Relaxed structures from a DFT study of interstitial Cl at the 90° Shockley partial in Si (Fd-3m)

They can include metastable forms and reference structures, such as a clean host or a free molecule. Learned potentials proposed many of the starting structures, and made any amorphous part.

The defect in the dipole's cell (ClSi576, charge +1), relaxed in r2SCAN:
577
Lattice="18.8602 -18.9094 0.0129 21.0645 18.9094 -0.0214 0 0 15.3992" pbc="T T T"
Si 19.646 -16.148 0.027
Si 21.833 -15.349 0.025
Si 15.073 -12.986 0.025
Si 21.738 -12.994 0.017
Si 17.296 -12.197 0.024
Si 23.921 -12.171 0.013
Si 10.552 -9.866 0.031
Si 17.262 -9.832 0.017
Si 23.887 -9.833 0.005
Si 19.488 -9.051 0.013
Si 12.785 -9.048 0.006
Si 19.516 -6.69 0.01
Si 28.303 -5.988 0.005
Si 8.259 -5.882 0.017
Si 15.069 -5.893 0.007
Si 21.743 -5.903 0.003
Si 28.298 -3.659 -0.003
Si 8.185 -3.509 0.004
Si 15.166 -3.528 0.004
Si 21.845 -3.544 0.002
Si 3.681 -2.758 0.025
Si 17.439 -2.754 0.002
Si 17.738 -0.405 0.01
Si 1.09 0.399 0.038
Si 20.261 2.748 0.002
Si 34.005 2.738 0.041
Si 7.343 2.789 0.005
Si 13.747 2.894 0.015
Si 29.335 3.429 0.045
Si 22.511 3.543 0.002
Si 15.956 3.605 0.004
Si 36.228 3.559 0.017
Si 29.366 5.827 0.026
Si 16.018 5.94 0.005
Si 22.619 5.902 0.002
Si 31.615 6.638 0.022
Si 18.228 6.71 0
Si 24.864 6.677 0.007
Si 24.894 9.044 0.005
Si 18.249 9.056 0.001
Si 13.844 9.814 0.013
Si 20.457 9.847 -0.003
Si 27.129 9.828 0.019
Si 13.816 12.145 0.038
Si 20.423 12.202 -0.006
Si 27.104 12.204 0.006
Si 22.631 12.994 -0.003
Si 22.538 15.352 -0.004
Si 18.094 16.119 -0.01
Si 30.494 -2.964 0.087
Si 3.354 -0.399 0.089
Si 7.634 0.427 0.078
Si 13.35 0.613 0.262
Si 30.912 -0.704 0.428
Si 33.154 -0.892 1.101
Si 11.139 0.617 1.256
Si 11.719 -3.423 1.809
Si 33.719 -3.011 1.843
Si 10.582 2.867 1.76
Si 18.43 -12.978 1.946
Si 25.024 -12.964 1.924
Si 20.637 -12.194 1.94
Si 13.895 -9.851 1.938
Si 20.598 -9.838 1.935
Si 27.179 -9.83 1.902
Si 16.136 -9.055 1.945
Si 29.398 -9.114 1.918
Si 22.805 -9.044 1.933
Si 29.38 -6.799 1.919
Si 16.166 -6.68 1.943
Si 22.828 -6.694 1.928
Si 9.436 -6.635 1.937
Si 18.413 -5.904 1.936
Si 25.042 -5.918 1.918
Si 11.686 -5.821 1.874
Si 25.124 -3.565 1.919
Si 18.515 -3.541 1.937
Si 20.766 -2.751 1.924
Si 27.341 -2.806 1.938
Si 14.056 -2.7 1.908
Si 21.045 -0.4 1.906
Si 27.589 -0.448 1.857
Si 23.318 0.389 1.854
Si 37.721 0.427 1.906
Si 23.623 2.738 1.913
Si 4.078 2.76 1.94
Si 16.969 2.755 1.933
Si 19.195 3.547 1.929
Si 25.917 3.486 1.911
Si 6.23 3.605 1.909
Si 12.716 3.729 1.919
Si 19.299 5.901 1.925
Si 25.992 5.864 1.92
Si 12.737 6.036 1.927
Si 14.951 6.739 1.929
Si 21.523 6.697 1.925
Si 8.341 6.759 1.861
Si 28.269 9.027 1.942
Si 14.952 9.067 1.937
Si 21.557 9.057 1.925
Si 17.151 9.849 1.926
Si 23.781 9.846 1.926
Si 17.114 12.193 1.921
Si 23.756 12.211 1.925
Si 19.309 12.984 1.92
Si 25.979 13.009 1.93
Si 19.216 15.335 1.912
Si 21.398 16.145 1.918
Si 21.089 18.505 1.932
Si 16.331 -16.122 1.957
Si 18.537 -15.335 1.954
Si 13.907 -12.242 1.952
Si 9.432 -9.04 1.952
Si 31.569 -6.033 1.999
Si 31.515 -3.711 2.045
Si 4.834 -3.534 1.954
Si 7.058 -2.705 1.961
Si 14.53 -0.373 2.008
Si 4.482 0.414 2.009
Si 16.747 0.402 1.957
Si 30.389 2.625 2.025
Si 32.751 3.373 1.985
Si 32.735 5.799 1.951
Si 28.253 6.626 1.963
Si 6.795 -0.339 2.113
Si 29.791 0.309 2.265
Cl 32.775 0.004 3.039
Si 11.235 -0.341 3.463
Si 9.472 3.682 3.696
Si 26.088 -9.073 3.835
Si 26.087 -6.746 3.843
Si 12.792 -6.627 3.83
Si 28.303 -6.048 3.843
Si 28.322 -3.741 3.848
Si 21.843 -3.548 3.846
Si 24.068 -2.761 3.84
Si 10.658 -2.647 3.756
Si 24.293 -0.408 3.813
Si 36.692 -0.432 3.814
Si 26.514 0.361 3.762
Si 20.274 2.748 3.849
Si 13.688 2.782 3.825
Si 22.525 3.54 3.838
Si 22.631 5.904 3.843
Si 9.453 6.006 3.763
Si 18.209 6.688 3.848
Si 24.878 6.682 3.841
Si 11.646 6.771 3.848
Si 18.238 9.039 3.845
Si 24.912 9.059 3.845
Si 20.446 9.838 3.849
Si 20.414 12.194 3.847
Si 27.147 12.253 3.85
Si 16.006 12.985 3.846
Si 22.62 12.986 3.847
Si 22.519 15.343 3.844
Si 18.118 16.125 3.846
Si 19.653 -16.14 3.881
Si 21.839 -15.339 3.877
Si 21.737 -12.989 3.867
Si 15.099 -12.946 3.876
Si 17.319 -12.177 3.873
Si 23.93 -12.195 3.859
Si 10.549 -9.867 3.873
Si 23.889 -9.852 3.854
Si 17.276 -9.821 3.866
Si 12.777 -9.026 3.856
Si 19.499 -9.046 3.861
Si 19.523 -6.69 3.856
Si 15.053 -5.866 3.866
Si 21.745 -5.901 3.852
Si 8.322 -5.802 3.869
Si 34.801 -3.564 3.857
Si 15.126 -3.49 3.869
Si 8.31 -3.387 3.858
Si 3.655 -2.765 3.869
Si 17.419 -2.741 3.863
Si 3.336 -0.405 3.879
Si 17.722 -0.392 3.917
Si 1.104 0.41 3.859
Si 13.432 0.425 3.9
Si 19.992 0.397 3.864
Si 26.988 2.69 3.872
Si 7.299 2.892 3.86
Si 34.068 2.857 3.935
Si 15.904 3.554 3.853
Si 36.288 3.617 3.871
Si 29.362 5.814 3.916
Si 15.995 5.905 3.853
Si 31.611 6.637 3.874
Si 11.639 9.091 3.852
Si 13.856 9.821 3.867
Si 27.151 9.86 3.856
Si 13.834 12.147 3.893
Si 30.456 -2.874 4.004
Si 29.329 3.409 3.975
Si 7.707 0.603 4.128
Si 34.579 0.566 4.22
Si 29.903 -0.62 4.515
Si 9.91 0.607 5.126
Si 27.694 -0.62 5.512
Si 10.449 2.85 5.628
Si 11.709 -3.431 5.741
Si 8.361 6.749 5.712
Si 16.328 -16.127 5.823
Si 18.535 -15.341 5.814
Si 18.425 -12.983 5.803
Si 25.027 -12.943 5.797
Si 13.949 -12.185 5.804
Si 20.633 -12.2 5.796
Si 13.918 -9.813 5.783
Si 20.591 -9.845 5.789
Si 27.197 -9.827 5.755
Si 22.798 -9.057 5.779
Si 29.403 -9.063 5.786
Si 9.429 -9.043 5.798
Si 16.155 -9.037 5.789
Si 16.18 -6.672 5.782
Si 22.814 -6.712 5.778
Si 29.4 -6.739 5.791
Si 9.433 -6.642 5.791
Si 31.605 -5.989 5.83
Si 18.424 -5.901 5.781
Si 25.024 -5.945 5.768
Si 11.68 -5.828 5.768
Si 4.819 -3.551 5.785
Si 25.083 -3.61 5.768
Si 18.528 -3.543 5.777
Si 27.293 -2.902 5.753
Si 33.713 -2.767 5.788
Si 7.027 -2.708 5.775
Si 14.016 -2.693 5.817
Si 20.777 -2.75 5.773
Si 21.058 -0.401 5.781
Si 4.322 0.41 5.829
Si 16.589 0.408 5.841
Si 23.295 0.404 5.758
Si 37.738 0.42 5.763
Si 16.957 2.749 5.779
Si 4.084 2.774 5.79
Si 23.6 2.752 5.773
Si 19.191 3.54 5.771
Si 25.874 3.526 5.773
Si 6.241 3.631 5.803
Si 12.662 3.582 5.752
Si 12.706 5.927 5.757
Si 19.298 5.899 5.771
Si 25.975 5.892 5.775
Si 32.785 5.921 5.812
Si 14.918 6.695 5.777
Si 21.525 6.688 5.769
Si 28.23 6.663 5.807
Si 14.937 9.036 5.787
Si 21.557 9.048 5.77
Si 28.259 9.05 5.787
Si 17.141 9.825 5.764
Si 23.782 9.833 5.771
Si 17.114 12.171 5.757
Si 23.751 12.199 5.769
Si 19.305 12.982 5.772
Si 25.972 12.994 5.772
Si 19.219 15.338 5.781
Si 21.406 16.147 5.773
Si 21.132 18.514 5.773
Si 31.581 -3.66 5.879
Si 6.53 -0.373 5.887
Si 14.266 -0.333 5.945
Si 30.645 2.69 5.893
Si 32.862 3.558 5.86
Si 33.483 -0.403 5.984
Si 31.241 0.381 6.175
Si 9.815 -0.373 7.311
Si 26.755 0.334 7.514
Si 10.408 -2.68 7.599
Si 24.438 -0.41 7.624
Si 9.468 3.674 7.587
Si 9.444 5.997 7.638
Si 19.658 -16.144 7.738
Si 21.843 -15.343 7.73
Si 15.08 -12.978 7.733
Si 21.746 -12.986 7.72
Si 17.302 -12.191 7.729
Si 23.929 -12.16 7.714
Si 10.546 -9.846 7.731
Si 17.265 -9.827 7.719
Si 23.9 -9.819 7.707
Si 12.784 -9.041 7.709
Si 19.49 -9.047 7.714
Si 26.108 -9.039 7.68
Si 12.813 -6.658 7.681
Si 19.517 -6.687 7.711
Si 26.124 -6.7 7.692
Si 8.259 -5.881 7.715
Si 15.069 -5.89 7.708
Si 21.744 -5.9 7.703
Si 28.337 -5.935 7.711
Si 28.377 -3.591 7.715
Si 34.813 -3.635 7.678
Si 8.185 -3.508 7.702
Si 15.165 -3.526 7.704
Si 21.846 -3.542 7.701
Si 3.682 -2.758 7.725
Si 17.438 -2.753 7.701
Si 24.08 -2.753 7.688
Si 17.738 -0.405 7.708
Si 36.747 -0.409 7.711
Si 19.976 0.399 7.686
Si 20.261 2.747 7.699
Si 27.022 2.694 7.659
Si 7.343 2.79 7.704
Si 13.748 2.893 7.713
Si 29.33 3.443 7.742
Si 22.51 3.544 7.698
Si 15.957 3.604 7.701
Si 36.239 3.569 7.736
Si 29.361 5.839 7.723
Si 16.019 5.939 7.701
Si 22.619 5.902 7.699
Si 11.649 6.737 7.677
Si 18.227 6.713 7.695
Si 24.864 6.677 7.703
Si 31.603 6.668 7.726
Si 24.894 9.045 7.702
Si 11.644 9.059 7.681
Si 18.247 9.061 7.694
Si 13.85 9.822 7.713
Si 20.457 9.847 7.695
Si 27.129 9.829 7.714
Si 13.827 12.155 7.741
Si 20.423 12.201 7.697
Si 27.104 12.205 7.703
Si 16.02 12.939 7.682
Si 22.632 12.993 7.696
Si 22.538 15.352 7.699
Si 18.108 16.134 7.702
Si 30.59 -2.854 7.84
Si 3.364 -0.398 7.793
Si 1.105 0.404 7.755
Si 7.632 0.428 7.776
Si 34.554 0.404 7.824
Si 34.028 2.734 7.779
Si 13.35 0.612 7.961
Si 31.123 -0.61 8.356
Si 11.138 0.616 8.954
Si 11.719 -3.42 9.509
Si 33.295 -0.619 9.458
Si 10.582 2.866 9.459
Si 18.429 -12.983 9.649
Si 25.027 -12.961 9.624
Si 20.636 -12.194 9.642
Si 13.893 -9.854 9.64
Si 20.598 -9.839 9.635
Si 27.185 -9.824 9.601
Si 16.133 -9.057 9.645
Si 29.404 -9.105 9.616
Si 22.806 -9.042 9.632
Si 29.395 -6.787 9.619
Si 16.164 -6.681 9.643
Si 22.829 -6.692 9.627
Si 9.433 -6.628 9.638
Si 18.41 -5.905 9.636
Si 25.044 -5.912 9.616
Si 11.685 -5.818 9.575
Si 25.128 -3.56 9.614
Si 18.512 -3.541 9.636
Si 33.741 -2.906 9.623
Si 20.761 -2.75 9.621
Si 27.343 -2.788 9.637
Si 14.056 -2.698 9.608
Si 21.041 -0.399 9.605
Si 27.579 -0.428 9.554
Si 23.311 0.391 9.552
Si 37.741 0.408 9.648
Si 23.619 2.74 9.611
Si 4.084 2.76 9.644
Si 16.97 2.756 9.631
Si 19.196 3.546 9.626
Si 25.912 3.491 9.608
Si 6.234 3.607 9.61
Si 12.716 3.728 9.618
Si 32.718 5.818 9.643
Si 19.301 5.9 9.619
Si 25.988 5.868 9.619
Si 12.738 6.034 9.624
Si 14.953 6.734 9.626
Si 21.524 6.696 9.624
Si 8.345 6.763 9.559
Si 28.265 9.035 9.64
Si 14.956 9.061 9.632
Si 21.558 9.056 9.623
Si 17.154 9.844 9.621
Si 23.783 9.844 9.625
Si 17.119 12.187 9.619
Si 23.757 12.209 9.624
Si 19.311 12.985 9.623
Si 25.98 13.007 9.629
Si 19.215 15.335 9.624
Si 21.4 16.141 9.624
Si 21.104 18.501 9.648
Si 16.337 -16.142 9.666
Si 18.536 -15.338 9.66
Si 13.897 -12.245 9.654
Si 9.427 -9.03 9.655
Si 31.588 -6.027 9.703
Si 4.835 -3.536 9.654
Si 7.059 -2.706 9.661
Si 14.53 -0.372 9.707
Si 4.489 0.414 9.713
Si 16.748 0.402 9.656
Si 30.375 2.655 9.726
Si 32.724 3.405 9.669
Si 28.247 6.637 9.66
Si 31.569 -3.706 9.762
Si 6.799 -0.34 9.813
Si 29.767 0.351 9.971
Si 11.235 -0.341 11.163
Si 34.257 0.34 11.405
Si 9.473 3.679 11.395
Si 26.086 -9.077 11.532
Si 26.083 -6.75 11.539
Si 12.791 -6.626 11.53
Si 28.298 -6.053 11.537
Si 21.738 -5.906 11.549
Si 28.314 -3.747 11.537
Si 21.835 -3.551 11.542
Si 24.057 -2.761 11.531
Si 10.658 -2.646 11.457
Si 24.282 -0.407 11.513
Si 36.57 -0.42 11.498
Si 26.499 0.368 11.459
Si 20.274 2.75 11.549
Si 13.688 2.781 11.524
Si 22.525 3.54 11.539
Si 22.631 5.904 11.544
Si 9.452 6.002 11.46
Si 18.213 6.68 11.543
Si 24.877 6.683 11.543
Si 11.645 6.765 11.546
Si 18.243 9.027 11.537
Si 11.638 9.083 11.548
Si 24.911 9.059 11.546
Si 20.448 9.834 11.548
Si 20.417 12.19 11.546
Si 22.623 12.982 11.548
Si 22.522 15.338 11.546
Si 18.103 16.141 11.543
Si 19.654 -16.145 11.583
Si 21.839 -15.341 11.579
Si 15.066 -13.007 11.571
Si 21.737 -12.992 11.567
Si 17.289 -12.211 11.57
Si 23.929 -12.197 11.558
Si 10.546 -9.861 11.574
Si 23.887 -9.855 11.553
Si 17.261 -9.846 11.564
Si 19.486 -9.06 11.559
Si 12.775 -9.025 11.555
Si 19.515 -6.7 11.554
Si 15.053 -5.866 11.566
Si 8.322 -5.801 11.572
Si 34.812 -3.623 11.568
Si 15.125 -3.49 11.57
Si 8.311 -3.387 11.56
Si 3.658 -2.768 11.571
Si 17.418 -2.74 11.563
Si 3.344 -0.407 11.583
Si 17.722 -0.392 11.617
Si 1.115 0.406 11.567
Si 13.432 0.425 11.599
Si 19.992 0.398 11.565
Si 26.977 2.697 11.57
Si 33.986 2.707 11.556
Si 7.3 2.89 11.56
Si 36.211 3.535 11.555
Si 15.905 3.552 11.552
Si 29.352 5.831 11.615
Si 15.996 5.903 11.552
Si 31.603 6.647 11.571
Si 13.857 9.801 11.564
Si 27.15 9.861 11.559
Si 13.84 12.12 11.588
Si 27.147 12.253 11.551
Si 16.016 12.944 11.553
Si 30.448 -2.886 11.682
Si 29.309 3.434 11.668
Si 7.708 0.601 11.829
Si 29.874 -0.633 12.136
Si 9.911 0.606 12.827
Si 27.685 -0.63 13.195
Si 10.449 2.849 13.329
Si 11.709 -3.431 13.442
Si 27.269 -2.912 13.434
Si 33.394 -0.427 13.4
Si 37.696 0.392 13.422
Si 8.358 6.74 13.41
Si 17.13 12.128 13.447
Si 16.302 -16.156 13.502
Si 18.511 -15.355 13.504
Si 18.414 -12.997 13.497
Si 25.024 -12.948 13.496
Si 13.939 -12.202 13.493
Si 20.623 -12.209 13.492
Si 20.583 -9.854 13.486
Si 13.914 -9.826 13.478
Si 27.189 -9.838 13.452
Si 22.79 -9.065 13.476
Si 29.396 -9.08 13.482
Si 9.43 -9.046 13.502
Si 16.149 -9.045 13.486
Si 29.385 -6.76 13.483
Si 16.178 -6.678 13.48
Si 22.806 -6.719 13.474
Si 9.434 -6.644 13.494
Si 25.015 -5.952 13.463
Si 31.593 -6.027 13.515
Si 18.422 -5.904 13.479
Si 11.68 -5.828 13.468
Si 31.558 -3.709 13.549
Si 4.82 -3.553 13.486
Si 25.063 -3.616 13.457
Si 18.527 -3.546 13.476
Si 20.776 -2.751 13.472
Si 33.681 -2.805 13.463
Si 7.028 -2.709 13.476
Si 14.017 -2.693 13.518
Si 21.058 -0.401 13.483
Si 4.326 0.408 13.532
Si 16.589 0.408 13.542
Si 23.295 0.403 13.461
Si 16.957 2.75 13.48
Si 4.084 2.771 13.489
Si 23.599 2.752 13.476
Si 19.192 3.54 13.472
Si 25.874 3.527 13.478
Si 32.845 3.516 13.503
Si 6.241 3.627 13.503
Si 12.662 3.58 13.452
Si 12.705 5.923 13.457
Si 19.298 5.898 13.473
Si 25.974 5.893 13.479
Si 32.781 5.889 13.489
Si 14.917 6.689 13.478
Si 21.525 6.687 13.471
Si 28.229 6.666 13.514
Si 14.937 9.027 13.488
Si 21.557 9.047 13.471
Si 28.259 9.051 13.492
Si 17.149 9.793 13.462
Si 23.782 9.832 13.473
Si 23.752 12.197 13.47
Si 19.306 12.981 13.468
Si 25.973 12.992 13.475
Si 19.216 15.339 13.467
Si 21.404 16.144 13.471
Si 21.105 18.507 13.457
Si 6.532 -0.375 13.59
Si 14.266 -0.332 13.645
Si 30.617 2.691 13.57
Si 31.182 0.373 13.747
Si 9.817 -0.373 15.013
Si 26.768 0.325 15.212
Si 34.532 0.431 15.242
Si 34.819 -3.701 15.32
Si 10.408 -2.681 15.3
Si 24.445 -0.415 15.324
Si 9.467 3.672 15.288
Si 9.442 5.994 15.338
Si 26.092 -9.063 15.378
Si 12.813 -6.663 15.379
Si 26.095 -6.73 15.388
Si 24.08 -2.757 15.388
Si 36.715 -0.425 15.376
Si 19.976 0.399 15.389
Si 27.025 2.686 15.362
Si 11.647 6.732 15.377
Si 11.639 9.052 15.38
Si 16.024 12.887 15.357
